Relaxed crystal structures

Hf4CoP (P4/mcc), relaxed in r2SCAN:
{"group": "P4/mcc", "cell": {"a": 6.317, "c": 5.356}, "sites": [["Hf", "8m", 0.1577, 0.3296, 0], ["Co", "2a", 0, 0, 0.25], ["P", "2c", 0.5, 0.5, 0.25]]}

CsRe2P2 (I4/mmm), relaxed in r2SCAN:
{"group": "I4/mmm", "cell": {"a": 3.817, "c": 15.532}, "sites": [["Cs", "2a", 0, 0, 0], ["Re", "4d", 0, 0.5, 0.25], ["P", "4e", 0, 0, 0.3468]]}

CsOs2P2 (I4/mmm), no spin, relaxed in r2SCAN:
{"group": "I4/mmm", "cell": {"a": 3.985, "c": 14.351}, "sites": [["Cs", "2a", 0, 0, 0], ["Os", "4d", 0, 0.5, 0.25], ["P", "4e", 0, 0, 0.3346]]}

ZrPSe (P4/nmm), relaxed in r2SCAN:
{"group": "P4/nmm", "origin": 2, "cell": {"a": 3.584, "c": 9.504}, "sites": [["P", "2a", 0.75, 0.25, 0], ["Zr", "2c", 0.25, 0.25, 0.2087], ["Se", "2c", 0.25, 0.25, 0.6636]]}

ZrPS (P4/nmm), no spin, relaxed in r2SCAN:
{"group": "P4/nmm", "origin": 2, "cell": {"a": 3.61, "c": 7.836}, "sites": [["P", "2a", 0.75, 0.25, 0], ["Zr", "2c", 0.25, 0.25, 0.2561], ["S", "2c", 0.25, 0.25, 0.6255]]}

Zr2P2SeS (P4mm), relaxed in r2SCAN:
{"group": "P4mm", "cell": {"a": 3.551, "c": 9.088}, "sites": [["P", "2c", 0.5, 0, 0], ["Zr", "1a", 0, 0, 0.2211], ["S", "1b", 0.5, 0.5, 0.3331], ["Zr", "1b", 0.5, 0.5, 0.7805], ["Se", "1a", 0, 0, 0.6455]]}

Zr2AsPSe2 (P-4m2), relaxed in r2SCAN:
{"group": "P-4m2", "cell": {"a": 3.764, "c": 8.139}, "sites": [["P", "1a", 0, 0, 0], ["As", "1b", 0.5, 0.5, 0], ["Zr", "2g", 0, 0.5, 0.2478], ["Se", "2g", 0, 0.5, 0.6262]]}

Zr2P2TeS (P4mm), no spin, relaxed in r2SCAN:
{"group": "P4mm", "cell": {"a": 3.612, "c": 9.483}, "sites": [["P", "2c", 0.5, 0, 0], ["Zr", "1a", 0, 0, 0.2094], ["S", "1b", 0.5, 0.5, 0.3143], ["Zr", "1b", 0.5, 0.5, 0.7926], ["Te", "1a", 0, 0, 0.6338]]}

KMn2P2 (I4/mmm), relaxed in r2SCAN:
{"group": "I4/mmm", "cell": {"a": 4.082, "c": 12.529}, "sites": [["K", "2a", 0, 0, 0], ["Mn", "4d", 0, 0.5, 0.25], ["P", "4e", 0, 0, 0.347]]}

NaMn2P2 (I4/mmm), relaxed in r2SCAN:
{"group": "I4/mmm", "cell": {"a": 4.011, "c": 10.747}, "sites": [["Na", "2a", 0, 0, 0], ["Mn", "4d", 0, 0.5, 0.25], ["P", "4e", 0, 0, 0.3685]]}
